Relaxed crystal structures

Li4Y3InF16 (P-4), relaxed in r2SCAN:
{"group": "P-4", "cell": {"a": 5.13, "c": 10.628}, "sites": [["In", "1a", 0, 0, 0], ["Y", "1d", 0.5, 0.5, 0.5], ["Y", "2g", 0, 0.5, 0.7529], ["Li", "1b", 0, 0, 0.5], ["Li", "1c", 0.5, 0.5, 0], ["Li", "2g", 0, 0.5, 0.244], ["F", "4h", 0.1633, 0.7825, 0.1642], ["F", "4h", 0.6618, 0.2801, 0.6715], ["F", "4h", 0.837, 0.7201, 0.5821], ["F", "4h", 0.3241, 0.2167, 0.0772]]}

Li4Y3BiF16 (P-4), relaxed in r2SCAN:
{"group": "P-4", "cell": {"a": 5.183, "c": 10.862}, "sites": [["Bi", "1a", 0, 0, 0], ["Y", "1d", 0.5, 0.5, 0.5], ["Y", "2g", 0, 0.5, 0.7463], ["Li", "1b", 0, 0, 0.5], ["Li", "1c", 0.5, 0.5, 0], ["Li", "2g", 0, 0.5, 0.2554], ["F", "4h", 0.1656, 0.7775, 0.1756], ["F", "4h", 0.6651, 0.2813, 0.6666], ["F", "4h", 0.8359, 0.7186, 0.5794], ["F", "4h", 0.3465, 0.2237, 0.0854]]}

Li4Y3SbF16 (P-4), relaxed in r2SCAN:
{"group": "P-4", "cell": {"a": 5.169, "c": 10.791}, "sites": [["Li", "1a", 0, 0, 0], ["Li", "1d", 0.5, 0.5, 0.5], ["Li", "2g", 0, 0.5, 0.2521], ["Y", "1b", 0, 0, 0.5], ["Y", "2g", 0, 0.5, 0.7482], ["Sb", "1c", 0.5, 0.5, 0], ["F", "4h", 0.1605, 0.2778, 0.9167], ["F", "4h", 0.1644, 0.7808, 0.3322], ["F", "4h", 0.2191, 0.6639, 0.5803], ["F", "4h", 0.2785, 0.3347, 0.1721]]}

Li3Y2InF12 (C2/c), relaxed in r2SCAN:
{"group": "I2/a", "cell": {"a": 5.113, "b": 31.783, "c": 5.125, "beta": 90.09}, "sites": [["In", "4e", 0.25, 0.9598, 0], ["Y", "4e", 0.25, 0.2924, 0], ["Y", "4e", 0.25, 0.6228, 0], ["Li", "4e", 0.25, 0.122, 0], ["Li", "4e", 0.25, 0.4608, 0], ["Li", "4e", 0.25, 0.7925, 0], ["F", "8f", 0.4677, 0.905, 0.8376], ["F", "8f", 0.4255, 0.0143, 0.215], ["F", "8f", 0.471, 0.2352, 0.8366], ["F", "8f", 0.412, 0.3498, 0.2203], ["F", "8f", 0.4665, 0.5659, 0.8257], ["F", "8f", 0.4132, 0.68, 0.2205]]}

Li3Y3SnF16 (P-4), relaxed in r2SCAN:
{"group": "P-4", "cell": {"a": 5.167, "c": 10.439}, "sites": [["Sn", "1a", 0, 0, 0], ["Y", "1d", 0.5, 0.5, 0.5], ["Y", "2g", 0, 0.5, 0.7561], ["Li", "1b", 0, 0, 0.5], ["Li", "2g", 0, 0.5, 0.2417], ["F", "4h", 0.1505, 0.7913, 0.1663], ["F", "4h", 0.661, 0.2838, 0.6749], ["F", "4h", 0.838, 0.7175, 0.5819], ["F", "4h", 0.3073, 0.1926, 0.0695]]}

Li3Y2InF12 (I41/a), relaxed in r2SCAN:
{"group": "I4_1/a", "origin": 1, "cell": {"a": 5.121, "c": 31.785}, "sites": [["In", "4a", 0, 0, 0], ["Y", "8e", 0, 0, 0.3327], ["Li", "4b", 0, 0, 0.5], ["Li", "8e", 0, 0, 0.1684], ["F", "16f", 0.1633, 0.7822, 0.055], ["F", "16f", 0.1612, 0.7801, 0.39], ["F", "16f", 0.7831, 0.824, 0.2759]]}

Li3Y2InF12 (P2/c), relaxed in r2SCAN:
{"group": "P2/c", "cell": {"a": 14.936, "b": 5.341, "c": 5.233, "beta": 85.4}, "sites": [["In", "2e", 0, 0.2092, 0.25], ["Y", "4g", 0.3313, 0.2451, 0.2805], ["Li", "2f", 0.5, 0.7382, 0.25], ["Li", "4g", 0.1645, 0.6757, 0.2432], ["F", "4g", 0.0748, 0.9036, 0.4078], ["F", "4g", 0.0867, 0.4147, 0.445], ["F", "4g", 0.4122, 0.9322, 0.4453], ["F", "4g", 0.4114, 0.4362, 0.5756], ["F", "4g", 0.2523, 0.9262, 0.1181], ["F", "4g", 0.2485, 0.4406, -0.0027]]}

LiInF4 (P2/c), relaxed in r2SCAN:
{"group": "P2/c", "cell": {"a": 4.829, "b": 5.528, "c": 5.151, "beta": 93.08}, "sites": [["Li", "2f", 0.5, 0.8467, 0.25], ["In", "2e", 0, 0.3, 0.25], ["F", "4g", 0.2309, 0.3992, 0.5928], ["F", "4g", 0.2654, 0.0913, 0.0559]]}
